Relaxed point defects in Sc2CoGa (Fm-3m)

Each is one defect in a periodic cell, named by the atoms that it adds and removes. Nearby atoms may have rearranged, and its site needn't be the most stable one. Unless it was free, the lattice is the bulk crystal's, which may come from another functional.

One Ga vacancy (Co14Ga13Sc28), relaxed in r2SCAN:
55
Lattice="0 3.2667 -9.8 -3.2667 -9.8 0 -9.8 0 3.2667" pbc="T T T"
Sc -4.898 -4.892 -8.168
Sc -4.903 -1.636 -8.167
Sc -4.905 1.628 -8.161
Sc -1.634 1.632 -8.159
Sc -1.596 -1.678 -8.12
Co -9.813 -3.263 -6.596
Co -13.056 -6.51 -6.518
Ga -9.803 -6.529 -6.518
Co -6.556 -6.519 -6.523
Ga -3.241 -6.532 -6.532
Ga -6.534 -3.265 -6.507
Co -3.33 -3.253 -6.529
Ga -9.799 -0.026 -6.533
Co -6.552 -0.019 -6.514
Ga -3.262 -0.015 -6.531
Sc -11.389 -4.853 -4.862
Sc -8.213 -4.862 -4.855
Sc -4.891 -4.907 -4.903
Sc -1.586 -1.671 -4.945
Sc -4.909 -1.626 -4.897
Sc -8.169 1.625 -4.907
Sc -4.9 1.631 -4.897
Sc -1.633 1.636 -4.903
Sc -8.26 -1.727 -4.807
Co -9.804 -6.596 -3.28
Ga -6.538 -6.518 -3.27
Co -3.248 -6.514 -3.286
Co -6.471 -3.28 -3.271
Ga -3.266 -3.268 -3.293
Ga -6.559 -0.001 -3.268
Co -3.244 -0.015 -3.277
Co -9.796 0.063 -3.253
Sc -8.204 -4.855 -1.68
Sc -11.34 -4.807 -1.727
Sc -8.211 -1.68 -1.671
Sc -11.43 -8.158 -1.626
Sc -8.166 -8.165 -1.641
Sc -4.895 -8.161 -1.639
Sc -4.897 -4.897 -1.634
Sc -4.902 -1.641 -1.632
Sc -1.625 -1.632 -1.635
Ga -9.801 -6.507 -0.001
Co -6.548 -6.523 -0.023
Ga -3.251 -6.53 0.004
Ga -6.548 -3.269 -0.004
Co -3.252 -3.277 0.023
Ga -9.797 -0.004 -0.015
Co -6.543 -0.023 -0.014
Ga -3.267 0 0
Co -9.786 -3.271 0.063
Sc -11.43 -8.166 1.631
Sc -8.175 -8.168 1.635
Sc -11.44 -4.897 1.624
Sc -8.159 -4.903 1.642
Sc -8.169 -1.633 1.636
